Relaxed crystal structures

BaZrSe3 (R-3), relaxed in r2SCAN+rVV10:
{"group": "R-3", "cell": {"a": 7.169, "c": 20.299}, "sites": [["Ba", "6c", 0, 0, 0.3745], ["Zr", "6c", 0, 0, 0.164], ["Se", "18f", 0.329, 0.0947, 0.2478]]}

SrZrSe3 (R-3), relaxed in r2SCAN+rVV10:
{"group": "R-3", "cell": {"a": 7.101, "c": 19.777}, "sites": [["Sr", "6c", 0, 0, 0.3641], ["Zr", "6c", 0, 0, 0.1615], ["Se", "18f", 0.3261, 0.062, 0.2472]]}

BaZrSe3 (P-1), relaxed in r2SCAN+rVV10:
{"group": "P-1", "cell": {"a": 7.041, "b": 8.003, "c": 12.362, "alpha": 107.51, "beta": 89.35, "gamma": 115.75}, "sites": [["Ba", "2i", 0.159, 0.3401, 0.0131], ["Ba", "2i", 0.2783, 0.5715, 0.3936], ["Zr", "2i", 0.0688, 0.0379, 0.6637], ["Zr", "2i", 0.4563, 0.9844, 0.1644], ["Se", "2i", 0.1027, 0.7253, 0.2286], ["Se", "2i", 0.2128, 0.2394, 0.5188], ["Se", "2i", 0.2395, 0.7873, 0.6546], ["Se", "2i", 0.183, 0.1424, 0.1961], ["Se", "2i", 0.3363, 0.7523, 0.9462], ["Se", "2i", 0.4269, 0.2866, 0.8079]]}

BaZrSe3 (Fddd), relaxed in r2SCAN+rVV10:
{"group": "Fddd", "origin": 2, "cell": {"a": 8.774, "b": 11.624, "c": 24.847}, "sites": [["Ba", "16g", 0.125, 0.125, 0.0491], ["Zr", "16g", 0.125, 0.125, 0.7073], ["Se", "16e", 0.8247, 0.125, 0.125], ["Se", "32h", 0.6478, 0.357, 0.033]]}

BaZrSe3 (P-1), relaxed in r2SCAN+rVV10:
{"group": "P-1", "cell": {"a": 7.133, "b": 7.954, "c": 12.42, "alpha": 58.48, "beta": 89.84, "gamma": 89.69}, "sites": [["Ba", "2i", 1.0051, 0.38, 0.86], ["Ba", "2i", 0.502, 0.6343, 0.6063], ["Zr", "2i", 0.0156, 0.0051, 0.6664], ["Zr", "2i", 0.4832, 1.0088, 0.162], ["Se", "2i", 0.2608, 0.751, 0.3556], ["Se", "2i", 0.0698, 0.2381, 0.4163], ["Se", "2i", 0.3079, 0.7633, 0.7838], ["Se", "2i", 0.1875, 0.2418, 0.1283], ["Se", "2i", 0.4297, 0.7542, 0.0819], ["Se", "2i", 0.2434, 0.2488, 0.6928]]}
